Relaxed point defects in Ba2DyBiO6 (C2/m)

Each is one defect in a periodic cell, named by the atoms that it adds and removes. Nearby atoms may have rearranged, and its site needn't be the most stable one. Unless it was free, the lattice is the bulk crystal's, which may come from another functional.

One interstitial Bi atom (Ba12Bi7Dy6O36, charge +5), loosely relaxed in r2SCAN:
61
Lattice="10.5087 0 0.0009 5.2543 -9.1036 0.0004 -3.4418 0 -9.9497" pbc="T T T"
Dy 7.125 -6.063 -9.915
Bi 3.968 -4.572 -9.39
O 6.051 -4.197 -9.038
O 3.85 -2.561 -8.972
O 1.93 -4.781 -8.878
O -1.453 -0.206 -8.866
O 8.97 -5.766 -8.777
Ba 8.771 -9.02 -8.701
O 11.202 -7.614 -8.664
Ba 8.784 -2.938 -8.697
O 6.319 -7.654 -8.484
O 0.96 -1.668 -8.452
O 6.476 -1.4 -8.336
Ba 3.176 -7.032 -8.158
Bi 10.47 -6.16 -7.367
Bi 5.43 -2.871 -7.394
Bi 0.112 -0.114 -7.379
O 4.227 -4.663 -7.099
O 9.956 -4.419 -6.42
O 9.353 -7.48 -6.286
O -1.04 -1.469 -6.283
Ba 1.826 -3.04 -6.168
O 4.507 -7.708 -6.095
O 1.638 -6.369 -6.105
Ba 6.968 -6.179 -6.146
O 6.91 -3.434 -6.109
O 4.45 -1.657 -6.078
O 1.687 -0.21 -6.038
Ba 7.035 -0.114 -5.953
Dy 8.821 -3.093 -5.009
Dy 3.536 -6.095 -4.888
Dy 3.518 0 -4.875
O 10.686 -8.876 -3.83
Ba 10.628 -6.079 -3.753
O 5.398 -5.74 -3.777
O 2.655 -4.456 -3.813
O 10.662 -2.85 -3.834
O 7.811 -1.517 -3.7
Ba 0.032 -0.028 -3.747
O 8.223 -4.744 -3.565
Ba 5.286 -2.947 -3.648
O 7.872 -7.61 -3.491
O 13.342 -7.595 -3.538
O 2.858 -1.559 -3.477
Bi 12.249 -9.056 -2.47
Bi 6.991 -6.036 -2.483
Bi 1.78 -3.057 -2.512
Ba 8.995 -2.831 -1.62
O 11.223 -4.567 -1.479
O 6.53 -4.191 -1.357
O 5.816 -1.301 -1.404
O 11.387 -7.542 -1.272
O 5.908 -7.388 -1.292
O 0.889 -1.546 -1.31
Ba 8.677 -9.037 -1.233
Ba 3.469 -6.092 -1.208
O 3.325 -3.297 -1.106
O 8.6 -0.154 -1.149
O 8.312 -6.097 -0.648
Dy 5.099 -2.804 -0.104
Dy 10.459 -0.059 -0.074

One interstitial Bi atom (Ba12Bi7Dy6O36, charge +3), loosely relaxed in r2SCAN:
61
Lattice="10.5087 0 0.0009 5.2543 -9.1036 0.0004 -3.4418 0 -9.9497" pbc="T T T"
Ba 9.337 -3.897 -9.49
O 3.732 -3.29 -8.852
O 8.921 -6.352 -8.818
Ba 8.81 -9.073 -8.709
O 6.022 -7.611 -8.747
Ba 3.476 -6.132 -8.723
O 1.07 -4.719 -8.713
O 0.868 -1.537 -8.562
O 11.535 -7.587 -8.505
O 6.559 -4.272 -8.518
O 6.093 -1.396 -8.464
O -1.775 -0.103 -8.549
Bi 8.102 -2.074 -7.715
Bi 5.298 -9.047 -7.442
Bi 10.54 -6.089 -7.442
Bi 5.172 -3.05 -7.425
O 9.463 -4.431 -6.572
O 4.063 -1.646 -6.387
O 4.283 -7.605 -6.341
O 6.907 -8.915 -6.173
O 9.664 -7.502 -6.173
Ba 7.052 -6.095 -6.213
O 4.636 -4.607 -6.217
Ba 1.662 -3.059 -6.226
O 1.615 -5.905 -6.087
O -0.983 -1.35 -6.138
Ba 12.146 -8.759 -5.993
O 6.836 -2.534 -6.045
Dy 3.545 -6.046 -4.985
Dy 3.479 -0.018 -4.959
Dy 8.757 -3.072 -4.821
O 7.752 -4.657 -3.827
O 10.613 -3.236 -3.825
O 5.341 -0.229 -3.758
Ba -0.01 0 -3.762
O 13.035 -7.588 -3.677
O 5.322 -6.343 -3.705
Ba 10.49 -6.111 -3.666
O 2.826 -4.405 -3.747
Ba 5.259 -3.049 -3.687
O 2.386 -1.445 -3.748
O 8.046 -7.566 -3.542
O 8.068 -1.502 -3.474
Bi 1.765 -3.033 -2.597
Bi 7.017 -6.092 -2.486
Bi 6.988 -0.026 -2.453
Ba 3.624 -6.235 -1.477
O 11.5 -4.722 -1.507
O 3.573 -2.863 -1.455
O 11.152 -7.701 -1.362
O 5.992 -4.604 -1.432
Ba 3.488 -0.065 -1.28
O 13.906 -8.912 -1.184
O 6.241 -7.583 -1.2
O 8.639 -5.808 -1.192
Ba 8.784 -3.039 -1.206
O 0.787 -1.727 -1.214
O 6.273 -1.471 -1.153
Dy 15.712 -9.073 -0.04
Dy 10.434 -6.128 -0.035
Dy 5.346 -3.033 -0.037

One interstitial Bi atom (Ba12Bi7Dy6O36, charge +4, atomic moments summing to 0.9 μB), loosely relaxed in r2SCAN:
61
Lattice="10.5087 0 0.0009 5.2543 -9.1036 0.0004 -3.4418 0 -9.9497" pbc="T T T"
Ba 9.354 -3.834 -9.51
O 3.752 -3.301 -8.873
O 6 -7.607 -8.754
O 8.921 -6.313 -8.818
Ba 8.815 -9.055 -8.716
Ba 3.468 -6.119 -8.74
O 1.065 -4.713 -8.715
O 0.861 -1.543 -8.573
O 11.521 -7.575 -8.539
O 6.623 -4.195 -8.497
O -1.809 -0.19 -8.511
O 6.124 -1.395 -8.421
Bi 8.067 -2.12 -7.657
Bi 5.306 -9.062 -7.454
Bi 10.529 -6.069 -7.449
Bi 5.144 -3.048 -7.417
O 9.446 -4.378 -6.594
O 4.261 -7.632 -6.358
O 4.057 -1.635 -6.39
O 6.891 -8.926 -6.164
O 9.653 -7.481 -6.181
Ba 7.053 -6.102 -6.194
O 4.639 -4.633 -6.244
Ba 1.657 -3.054 -6.221
O -0.999 -1.378 -6.152
O 1.607 -5.903 -6.099
Ba 12.13 -8.756 -5.992
O 6.822 -2.547 -6.013
Dy 3.539 -6.051 -4.985
Dy 3.477 -0.012 -4.959
Dy 8.759 -3.081 -4.786
Ba 5.241 -9.101 -3.755
O 7.754 -4.664 -3.813
O 2.82 -4.407 -3.766
O 10.621 -3.245 -3.824
O 2.383 -1.442 -3.754
O 5.336 -0.218 -3.751
O 13.035 -7.588 -3.682
O 5.324 -6.34 -3.711
Ba 10.498 -6.119 -3.655
Ba 5.253 -3.06 -3.671
O 8.04 -7.565 -3.549
O 8.07 -1.497 -3.476
Bi 1.775 -3.035 -2.605
Bi 7.019 -6.1 -2.479
Bi 6.99 -0.021 -2.456
Ba 3.621 -6.236 -1.474
O 11.51 -4.719 -1.5
O 3.594 -2.863 -1.479
O 6 -4.615 -1.42
O 11.18 -7.692 -1.343
Ba 3.501 -0.064 -1.302
O 13.908 -8.927 -1.184
O 6.255 -7.595 -1.189
O 8.646 -5.811 -1.188
Ba 8.788 -3.041 -1.215
O 0.8 -1.736 -1.216
O 6.276 -1.469 -1.16
Dy 15.717 -9.095 -0.06
Dy 10.442 -6.121 -0.034
Dy 5.356 -3.03 -0.044

O in place of one Ba atom (Ba11Bi6Dy6O37, charge -2), loosely relaxed in r2SCAN:
60
Lattice="10.5087 0 0.0009 5.2543 -9.1036 0.0004 -3.4418 0 -9.9497" pbc="T T T"
Dy -3.394 -0.008 -9.853
O 9.055 -5.952 -9.007
O -1.39 -0.058 -8.98
O 3.774 -3.169 -8.928
O 6.381 -7.682 -8.661
O 11.599 -7.407 -8.711
Ba 3.567 -6.059 -8.701
Ba 8.834 -3.053 -8.702
O 6.315 -1.726 -8.741
Ba 3.566 -0.025 -8.696
O 1.036 -4.529 -8.561
O 1.16 -1.468 -8.589
O 6.299 -4.605 -8.542
Bi 10.54 -6.068 -7.49
Bi 5.307 -3.056 -7.471
Bi 0.075 -0.009 -7.49
O 9.266 -7.475 -6.619
O 4.44 -7.515 -6.468
O 4.164 -1.616 -6.475
O 9.49 -4.574 -6.393
O -0.787 -1.577 -6.414
Ba 6.996 -6.064 -6.266
O 4.266 -4.535 -6.342
Ba 1.773 -3.039 -6.257
O 6.875 -9.07 -6.057
O 1.541 -5.9 -6.034
O 6.809 -3.165 -6.022
Dy 8.892 -9.076 -5.104
Dy 3.471 -6.183 -5.027
Dy 8.75 -2.956 -5.027
O 10.969 -8.413 -4.758
O 5.478 -6.099 -3.942
O 10.734 -3.07 -3.949
Ba 5.254 -3.149 -3.775
Ba 0.101 -0.016 -3.756
Ba 10.518 -5.954 -3.745
O 2.793 -1.562 -3.659
O 5.441 -0.357 -3.7
O 8.113 -7.566 -3.61
O 2.801 -4.561 -3.574
O 8.021 -4.567 -3.612
O 13.49 -7.632 -3.435
O 8.213 -1.506 -3.447
Bi 7.044 -6.09 -2.526
Bi 1.782 -3.022 -2.527
Bi 7.169 -0.012 -2.446
O 11.273 -7.612 -1.504
O 0.768 -1.509 -1.451
O 6.066 -7.594 -1.414
O 5.981 -4.619 -1.432
O 11.251 -4.466 -1.392
O 6.101 -1.484 -1.36
Ba 3.555 -0.018 -1.303
Ba 3.582 -6.088 -1.239
Ba 8.816 -3.042 -1.232
O 8.581 -6.039 -1.089
O 3.332 -2.983 -1.095
O 13.85 -9.076 -0.937
Dy 10.542 -6.083 -0.031
Dy 5.278 -3.041 -0.017

O in place of one Ba atom (Ba11Bi6Dy6O37, charge -4), loosely relaxed in r2SCAN:
60
Lattice="10.5087 0 0.0009 5.2543 -9.1036 0.0004 -3.4418 0 -9.9497" pbc="T T T"
Dy 7.142 -6.114 -9.892
Dy 1.821 -3.066 -9.928
Dy 7.061 -0.009 -9.804
O 11.017 -7.604 -8.979
O 3.84 -8.962 -8.948
O 3.757 -2.93 -8.898
Ba 3.635 -6.075 -8.79
O 8.974 -5.87 -8.804
Ba 8.858 -9.098 -8.686
Ba 8.852 -3.13 -8.662
O 6.392 -1.778 -8.679
O 6.432 -7.703 -8.552
O 6.12 -4.663 -8.59
O 0.953 -1.521 -8.634
O 1.176 -4.638 -8.531
Bi 5.291 -3.084 -7.455
Bi 0.042 -0.013 -7.442
Bi 10.772 -6.173 -7.331
O 2.171 -7.109 -7.002
O 9.456 -4.554 -6.479
O 4.138 -4.546 -6.416
O -0.882 -1.565 -6.386
O 9.465 -7.507 -6.323
O 4.312 -1.63 -6.331
O 4.743 -7.596 -6.153
Ba 7.088 -6.112 -6.217
Ba 1.748 -2.995 -6.221
O 1.704 -0.196 -6.118
O 6.787 -3.333 -6.021
O 11.707 -5.405 -5.491
Dy 3.229 -6.232 -5.199
Dy 8.757 -3.057 -5.042
Dy 3.621 -0.043 -5.009
O 5.402 -5.957 -3.861
Ba 5.253 -9.088 -3.751
Ba 5.24 -3.172 -3.752
O 10.659 -2.872 -3.83
O 7.833 -7.674 -3.666
O 10.563 -8.944 -3.639
O 8.091 -4.673 -3.593
O 2.871 -1.628 -3.591
O 7.874 -1.644 -3.582
O 13.351 -7.66 -3.504
Ba 10.41 -6.165 -3.54
O 2.831 -4.559 -3.505
Bi 6.985 -6.127 -2.512
Bi 1.776 -3.067 -2.489
Bi 7.038 -0.067 -2.501
O 5.931 -7.559 -1.365
O 11.172 -4.505 -1.384
O 5.944 -1.506 -1.385
O 6.17 -4.589 -1.319
Ba 8.792 -3.037 -1.26
O 0.932 -1.511 -1.339
Ba 3.518 -0.074 -1.275
O 11.505 -7.661 -1.223
O 8.641 -6.305 -1.183
Ba 3.493 -6.11 -1.218
O 8.662 -0.313 -1.168
O 3.325 -3.171 -1.036

O in place of one Ba atom (Ba11Bi6Dy6O37, charge -1, atomic moments summing to 0.8 μB), loosely relaxed in r2SCAN:
60
Lattice="10.5087 0 0.0009 5.2543 -9.1036 0.0004 -3.4418 0 -9.9497" pbc="T T T"
Dy 7.103 -0.002 -9.834
O 9.039 -6.032 -8.974
O -1.401 -0.025 -8.977
O 3.773 -3.106 -8.932
O 11.583 -7.432 -8.661
Ba 3.563 -6.07 -8.696
Ba 8.814 -3.036 -8.689
O 6.308 -1.686 -8.697
O 6.385 -7.667 -8.612
O 6.306 -4.578 -8.557
O 1.039 -4.535 -8.577
O 1.138 -1.459 -8.584
Ba 3.575 -0.001 -8.624
Bi 10.546 -6.058 -7.479
Bi 5.306 -3.042 -7.466
Bi 0.056 -0.001 -7.481
O 9.313 -7.421 -6.462
O 4.427 -7.537 -6.43
O 4.266 -4.537 -6.363
O 9.51 -4.542 -6.406
O 4.145 -1.624 -6.44
O -0.823 -1.547 -6.402
Ba 7.003 -6.03 -6.271
Ba 1.766 -3.057 -6.262
O 6.859 -9.093 -6.036
O 1.549 -5.908 -6.028
O 6.806 -3.142 -6.008
O 11.193 -8.679 -5.121
Dy 3.531 0 -5.109
Dy 3.482 -6.173 -5.028
Dy 8.749 -2.94 -5.024
O 5.643 -0.293 -4.03
O 5.497 -6.108 -3.944
O 10.745 -3.065 -3.946
Ba 10.515 -5.93 -3.764
Ba 5.237 -3.186 -3.759
Ba 0.077 -0.007 -3.739
O 8.161 -7.575 -3.583
O 8.041 -4.585 -3.615
O 2.811 -4.541 -3.585
O 2.835 -1.536 -3.614
O 13.426 -7.61 -3.427
O 8.22 -1.499 -3.41
Bi 7.049 -6.093 -2.509
Bi 1.786 -3.024 -2.516
Bi 7.193 -0.008 -2.383
O 11.178 -7.645 -1.566
O 5.982 -1.473 -1.497
O 6.049 -7.595 -1.421
O 5.997 -4.606 -1.424
O 11.265 -4.506 -1.409
O 0.763 -1.528 -1.431
Ba 3.504 -0.008 -1.257
Ba 3.585 -6.039 -1.238
Ba 8.829 -3.079 -1.231
O 8.576 -6.049 -1.07
O 3.323 -3.014 -1.077
O 13.814 -9.067 -0.869
Dy 10.529 -6.091 -0.023
Dy 5.277 -3.024 -0.018

O in place of one Ba atom (Ba11Bi6Dy6O37, charge -3, atomic moments summing to 0.8 μB), loosely relaxed in r2SCAN:
60
Lattice="10.5087 0 0.0009 5.2543 -9.1036 0.0004 -3.4418 0 -9.9497" pbc="T T T"
Dy 7.113 -6.116 -9.908
Dy 1.813 -3.067 -9.937
Dy 7.061 -0.03 -9.851
O 3.785 -8.903 -8.884
O 11.083 -7.582 -8.936
O 3.727 -2.928 -8.867
Ba 3.625 -6.071 -8.765
O 8.969 -5.85 -8.816
Ba 8.842 -3.099 -8.665
O 6.38 -1.783 -8.698
O 0.908 -1.529 -8.66
Ba 3.589 -0.026 -8.697
O 6.434 -7.714 -8.563
O 6.092 -4.665 -8.613
O 1.178 -4.664 -8.527
Bi 5.293 -3.086 -7.454
Bi 10.639 -6.139 -7.404
Bi 0.053 -0.018 -7.442
O 2.08 -7.042 -6.809
O 4.163 -4.557 -6.408
O 9.502 -4.555 -6.444
O -0.872 -1.564 -6.382
O 9.446 -7.5 -6.346
O 4.329 -1.637 -6.315
O 4.745 -7.594 -6.154
Ba 7.055 -6.105 -6.217
Ba 1.771 -2.989 -6.241
O 1.714 -0.213 -6.129
O 6.815 -3.338 -6.047
O 1.303 -5.505 -5.611
Dy 3.351 -6.205 -5.093
Dy 8.755 -3.04 -5.029
Dy 3.622 -0.045 -5.013
O 5.392 -5.93 -3.857
O 10.683 -2.922 -3.859
Ba 5.254 -3.139 -3.76
Ba 0.021 -0.015 -3.763
O 7.829 -7.659 -3.69
O 10.558 -8.925 -3.626
Ba 10.434 -6.152 -3.585
O 8.096 -4.681 -3.599
O 2.865 -1.625 -3.589
O 7.875 -1.649 -3.566
O 13.381 -7.671 -3.483
O 2.808 -4.568 -3.525
Bi 6.986 -6.127 -2.514
Bi 1.78 -3.072 -2.492
Bi 7.04 -0.064 -2.496
O 5.929 -7.568 -1.389
O 11.167 -4.508 -1.394
O 5.939 -1.5 -1.377
O 6.187 -4.595 -1.304
O 0.939 -1.515 -1.34
Ba 3.513 -0.075 -1.264
O 11.517 -7.643 -1.229
O 8.647 -6.324 -1.193
Ba 3.496 -6.11 -1.235
Ba 8.767 -3.043 -1.245
O 8.643 -0.309 -1.139
O 3.322 -3.196 -1.045

O in place of one Ba atom (Ba11Bi6Dy6O37, charge +1, atomic moments summing to 0.9 μB), loosely relaxed in r2SCAN:
60
Lattice="10.5087 0 0.0009 5.2543 -9.1036 0.0004 -3.4418 0 -9.9497" pbc="T T T"
Dy 1.794 -3.036 -9.916
Dy 7.076 -0.03 -9.861
O -1.446 -0.073 -8.901
Ba 8.928 -9 -8.762
O 8.946 -6.095 -8.821
O 3.647 -3.376 -8.789
Ba 8.853 -3.102 -8.823
O 6.127 -1.737 -8.848
O 6.447 -7.756 -8.721
Ba 3.404 -6.143 -8.746
O 0.936 -4.653 -8.722
O 11.435 -7.542 -8.637
O 6.416 -4.535 -8.344
O 0.865 -1.681 -8.336
Bi 5.349 -9.01 -7.54
Bi 5.21 -3.03 -7.525
Bi 10.54 -6.053 -7.445
O 4.502 -7.401 -6.536
O 9.535 -4.409 -6.451
O 4.171 -1.532 -6.528
O 7.704 -1.099 -6.486
O 9.486 -7.384 -6.205
Ba 7.021 -6.151 -6.17
Ba 1.862 -3.072 -6.181
O 9.049 -1.24 -6.208
O 1.665 -5.813 -6.141
O 7.076 -2.264 -6.125
O 4.67 -4.343 -5.994
O 1.458 -0.09 -5.972
Dy 3.525 -6.147 -4.989
Dy 3.587 -0.024 -5.004
Dy 8.849 -3.171 -4.795
O 10.733 -3.039 -3.913
O 5.386 -6.238 -3.786
O 7.901 -4.729 -3.778
Ba 10.617 -6.204 -3.741
O 2.771 -1.646 -3.719
O 5.312 -0.128 -3.672
Ba 5.262 -9.08 -3.587
O 13.252 -7.666 -3.642
O 2.723 -4.602 -3.553
Ba 5.23 -3.026 -3.609
O 7.98 -7.647 -3.53
O 7.978 -1.671 -3.42
Bi 7 -6.107 -2.463
Bi 1.785 -3.037 -2.499
Bi 7.031 -0.027 -2.49
O 11.362 -7.523 -1.431
O 6.048 -4.518 -1.44
O 0.827 -1.498 -1.427
O 11.28 -4.422 -1.289
Ba 3.542 -0.007 -1.314
O 13.925 -9.038 -1.158
O 6.068 -7.521 -1.221
Ba 3.519 -6.112 -1.242
Ba 8.742 -3.053 -1.191
O 3.397 -2.954 -1.16
O 8.593 -5.97 -1.098
O 6.11 -1.368 -1.118
Dy 10.518 -6.054 -0.005

O in place of one Dy atom (Ba12Bi6Dy5O37, charge +1, atomic moments summing to 1.7 μB), loosely relaxed in r2SCAN:
60
Lattice="10.5087 0 0.0009 5.2543 -9.1036 0.0004 -3.4418 0 -9.9497" pbc="T T T"
Dy 1.843 -3.022 -9.944
O 7.331 -0.273 -9.368
O 3.862 -2.782 -8.957
O -1.853 -0.162 -9.046
Ba 8.964 -9.016 -8.777
Ba 3.393 -6.247 -8.82
O 8.93 -6.005 -8.823
Ba 8.892 -3.101 -8.785
O 6.345 -4.331 -8.664
O 6.739 -1.308 -8.714
O 6.119 -7.624 -8.588
O 0.914 -1.428 -8.621
O 11.441 -7.496 -8.532
O 1.098 -4.541 -8.505
Bi 10.523 -6.043 -7.418
Bi 5.213 -3.125 -7.419
Bi 0.094 -0.007 -7.341
O 4.127 -7.662 -6.498
O 4.146 -4.567 -6.466
O -1.057 -1.485 -6.464
O 4.406 -1.453 -6.48
O 9.553 -4.532 -6.359
O 9.443 -7.495 -6.328
Ba 12.248 -9.062 -6.201
Ba 7.1 -6.055 -6.216
Ba 1.741 -3.079 -6.161
O 6.794 -3.055 -6.076
O 1.55 -6.105 -5.976
O 1.55 -0.007 -5.93
Dy 8.788 -9.097 -4.962
Dy 3.531 -6.121 -4.973
Dy 8.774 -2.999 -4.983
O 5.494 -6.043 -3.973
O 10.725 -9.044 -3.914
O 10.715 -3.028 -3.93
Ba 10.512 -6.07 -3.694
O 2.781 -4.543 -3.661
O 8.043 -7.564 -3.578
O 13.314 -7.63 -3.557
O 8.029 -4.58 -3.635
Ba 5.287 -3.053 -3.636
O 2.873 -1.627 -3.64
O 7.982 -1.482 -3.619
Ba 0.03 -0.025 -3.399
Bi 12.244 -9.098 -2.493
Bi 7.031 -6.042 -2.51
Bi 1.819 -3.095 -2.522
O 6.047 -7.467 -1.366
O 6.048 -4.555 -1.364
O 11.296 -4.584 -1.421
O 0.881 -1.649 -1.428
O 5.954 -1.465 -1.408
O 11.267 -7.635 -1.328
Ba 8.9 -2.93 -1.257
Ba 3.408 -0.014 -1.269
Ba 3.587 -6.194 -1.168
O 8.585 -6.049 -1.094
O 3.407 -3.137 -1.119
O 8.565 -0.099 -1.123
Dy 10.483 -6.063 -0.014

O in place of one Dy atom (Ba12Bi6Dy5O37, charge -1), loosely relaxed in r2SCAN:
60
Lattice="10.5087 0 0.0009 5.2543 -9.1036 0.0004 -3.4418 0 -9.9497" pbc="T T T"
O 7.531 -0.888 -9.214
O 3.87 -2.798 -8.969
Ba 9.067 -9.029 -8.8
Ba 3.373 -6.241 -8.828
O 8.907 -6.025 -8.832
Ba 8.923 -3.168 -8.765
O 6.405 -4.306 -8.712
O 0.943 -1.374 -8.702
O 3.282 -9.063 -8.649
O 5.989 -7.565 -8.6
O 11.456 -7.394 -8.627
O 1.028 -4.436 -8.47
O 6.357 -1.162 -8.347
Bi 5.294 -3.083 -7.455
Bi 10.532 -6.034 -7.438
Bi 0.044 -0.032 -7.396
O 4.221 -4.603 -6.548
O -0.936 -1.601 -6.462
O 9.516 -7.564 -6.382
O 4.345 -1.547 -6.4
O 4.204 -7.707 -6.348
O 9.47 -4.627 -6.327
Ba 12.291 -8.989 -6.156
Ba 7.068 -6.096 -6.242
Ba 1.798 -3.04 -6.207
O 1.567 -6.051 -5.993
O 6.809 -3.148 -6.029
O 1.578 -0.002 -6.024
Dy 8.787 -9.094 -4.978
Dy 3.546 -6.08 -4.988
Dy 8.785 -3.019 -4.977
O 5.51 -6.017 -3.991
O 10.754 -3.106 -3.981
O 10.721 -9.044 -3.935
Ba 10.526 -6.072 -3.702
O 2.872 -4.471 -3.691
Ba 5.294 -3.034 -3.672
O 8.016 -1.417 -3.705
O 8.089 -7.484 -3.648
O 13.24 -7.54 -3.563
O 2.852 -1.574 -3.629
O 8.021 -4.495 -3.537
Ba 5.251 -9.087 -3.449
Bi 12.242 -9.093 -2.499
Bi 7.035 -6.026 -2.506
Bi 1.827 -3.095 -2.538
O 11.334 -4.621 -1.451
O 0.832 -1.635 -1.528
O 5.964 -1.531 -1.496
O 6.115 -7.521 -1.437
O 11.185 -7.678 -1.329
O 5.962 -4.602 -1.347
Ba 8.912 -2.889 -1.263
Ba 3.621 -6.262 -1.18
Ba 3.298 -0.027 -1.224
O 8.559 -0.035 -1.175
O 8.579 -5.977 -1.083
O 3.369 -3.082 -1.086
Dy 10.469 -6.079 -0.033
Dy 5.295 -3.001 -0.023

O in place of one Dy atom (Ba12Bi6Dy5O37, charge -3), loosely relaxed in r2SCAN:
60
Lattice="10.5087 0 0.0009 5.2543 -9.1036 0.0004 -3.4418 0 -9.9497" pbc="T T T"
Dy 7.088 -6.064 -9.945
Dy 1.847 -3.01 -9.932
O 6.479 -1.418 -9.436
O 9.071 -6.075 -8.998
O 3.891 -2.897 -9.017
O 3.914 -9.067 -8.879
Ba 8.661 -2.7 -8.885
Ba 3.419 -6.37 -8.833
Ba 3.97 -0.016 -8.835
O 1.177 -4.601 -8.558
O 6.403 -4.439 -8.566
O 6.453 -7.584 -8.463
O 11.525 -7.538 -8.475
O 1.176 -1.506 -8.466
O 6.265 -1.4 -8.016
Bi 10.539 -6.037 -7.487
Bi 5.372 -9.095 -7.439
Bi 5.212 -3.155 -7.398
O 4.075 -4.642 -6.565
O 4.281 -7.593 -6.386
O 9.458 -7.528 -6.387
O 9.491 -4.561 -6.443
O -1.033 -1.479 -6.412
Ba 1.725 -3.055 -6.254
O 4.13 -1.701 -6.294
Ba 12.404 -8.928 -6.213
Ba 7.072 -6.093 -6.236
O 1.519 -6.031 -5.959
O 6.707 -3.263 -5.896
O 1.475 -0.017 -5.86
Dy 3.544 -6.066 -4.993
Dy 8.758 -3.015 -5.032
Dy 3.503 -0.019 -5.014
O 10.742 -9.1 -4.026
O 5.503 -6.003 -3.975
O 10.743 -3.099 -3.996
O 13.22 -7.59 -3.685
Ba 10.509 -6.062 -3.71
Ba 5.265 -2.994 -3.652
O 8.09 -7.533 -3.598
O 8.118 -4.602 -3.604
O 2.867 -4.506 -3.59
O 2.881 -1.568 -3.581
O 7.986 -1.489 -3.646
Ba 5.231 -9.087 -3.45
Bi 12.206 -9.072 -2.539
Bi 7.056 -6.028 -2.509
Bi 1.806 -3.06 -2.527
O 11.124 -7.596 -1.482
O 11.259 -4.547 -1.452
O 0.852 -1.577 -1.528
O 6.057 -7.458 -1.433
O 6.027 -4.512 -1.442
O 5.931 -1.455 -1.441
Ba 8.599 -9.094 -1.255
O 13.788 -8.972 -1.276
Ba 8.846 -2.941 -1.317
Ba 3.623 -6.195 -1.209
O 8.574 -6.028 -1.033
O 3.343 -3.039 -1.044

O in place of one Dy atom (Ba12Bi6Dy5O37, charge -5), loosely relaxed in r2SCAN:
60
Lattice="10.5087 0 0.0009 5.2543 -9.1036 0.0004 -3.4418 0 -9.9497" pbc="T T T"
O 6.867 -0.382 -9.598
O 3.793 -3.129 -9.191
O 9.082 -6.138 -9.048
O 3.958 -9.103 -8.813
Ba 3.407 -6.28 -8.754
Ba 8.675 -2.781 -8.803
Ba 9.054 -9.093 -8.738
O 6.31 -1.391 -8.681
O 6.589 -4.543 -8.575
O 1.146 -4.556 -8.508
O 1.26 -1.485 -8.454
O 6.504 -7.604 -8.424
O 11.507 -7.509 -8.442
Bi 5.233 -3.103 -7.466
Bi 10.508 -6.02 -7.45
Bi 0.155 -0.001 -7.388
O 4.115 -4.657 -6.478
Ba 7.11 -0.009 -6.49
O 4.202 -7.636 -6.4
O 9.445 -4.536 -6.447
O -1.005 -1.519 -6.408
O 3.949 -1.481 -6.421
O 9.362 -7.474 -6.349
Ba 7.044 -5.991 -6.278
Ba 1.809 -3.072 -6.274
O 1.51 -6.044 -5.901
O 6.838 -3.136 -5.782
O 6.667 -9.041 -5.739
Dy 8.752 -9.092 -4.973
Dy 3.535 -6.123 -4.985
Dy 8.803 -3.011 -4.958
O 5.588 -0.036 -4.19
O 5.559 -6.064 -4.016
O 10.836 -3.117 -4.039
Ba 10.515 -6.084 -3.718
Ba 5.27 -3.052 -3.721
O 13.291 -7.597 -3.553
O 2.927 -4.542 -3.566
O 8.152 -7.523 -3.493
O 8.167 -4.568 -3.461
O 2.911 -1.562 -3.533
O 8.113 -1.496 -3.546
Ba -0.038 -0.006 -3.411
Bi 6.904 -0.016 -2.568
Bi 7.045 -6.033 -2.471
Bi 1.824 -3.115 -2.52
O 5.78 -1.511 -1.555
O 11.003 -7.667 -1.541
O 5.847 -4.596 -1.499
O 11.213 -4.628 -1.521
O 0.832 -1.666 -1.473
O 6.043 -7.511 -1.435
O 13.628 -9.094 -1.154
Ba 3.629 -6.287 -1.187
Ba 8.926 -2.828 -1.179
Ba 3.283 -0.015 -1.204
O 3.25 -3.125 -0.956
O 8.484 -6.051 -0.914
Dy 10.519 -6.093 -0.015
Dy 5.252 -3.033 -0.019

O in place of one Dy atom (Ba12Bi6Dy5O37, charge +2, atomic moments summing to 0.8 μB), loosely relaxed in r2SCAN:
60
Lattice="10.5087 0 0.0009 5.2543 -9.1036 0.0004 -3.4418 0 -9.9497" pbc="T T T"
Dy 1.833 -3.026 -9.938
O 7.258 -0.185 -9.291
O -1.939 -0.093 -8.992
O 9.035 -6.099 -8.882
O 3.858 -2.83 -8.937
Ba 8.912 -9.067 -8.803
O 11.292 -7.485 -8.771
Ba 3.438 -6.189 -8.836
Ba 8.893 -3.069 -8.789
O 6.372 -4.331 -8.652
O 6.675 -1.255 -8.712
O 6.125 -7.618 -8.591
O 0.876 -1.43 -8.642
O 1.104 -4.576 -8.496
Bi 10.53 -6.023 -7.39
Bi 5.22 -3.129 -7.402
Bi 0.106 -0.003 -7.335
O 4.133 -7.666 -6.507
O 4.188 -4.59 -6.457
O -1.047 -1.48 -6.464
O 4.402 -1.47 -6.456
O 9.491 -7.519 -6.36
O 9.532 -4.538 -6.366
Ba 7.085 -6.054 -6.169
Ba 1.783 -3.06 -6.158
O 6.819 -3.037 -6.089
Ba 7.019 -0.011 -6.099
O 1.573 -6.158 -6.024
O 1.559 -0.01 -5.931
Dy 8.794 -9.1 -4.965
Dy 3.545 -6.128 -4.983
Dy 8.791 -2.997 -4.979
O 10.702 -9.063 -3.887
O 5.484 -6.06 -3.938
O 10.724 -3.017 -3.91
Ba 10.532 -6.076 -3.668
O 2.762 -4.534 -3.693
O 7.947 -1.482 -3.653
O 13.272 -7.634 -3.594
O 8.058 -7.55 -3.593
O 8.021 -4.572 -3.643
Ba 5.297 -3.053 -3.64
O 2.839 -1.591 -3.608
Ba 0.012 -0.022 -3.371
Bi 7.06 -6.037 -2.511
Bi 1.831 -3.092 -2.517
Bi 6.985 -0.006 -2.486
O 6.095 -7.462 -1.359
O 11.323 -4.568 -1.394
O 5.941 -1.474 -1.392
Ba 8.701 -9.099 -1.255
O 11.248 -7.624 -1.341
O 6.073 -4.565 -1.348
Ba 8.875 -2.926 -1.264
O 0.879 -1.682 -1.348
Ba 3.599 -6.208 -1.242
O 8.553 -0.094 -1.157
O 8.622 -6.02 -1.102
O 3.416 -3.151 -1.13
Dy 10.484 -6.062 -0.002
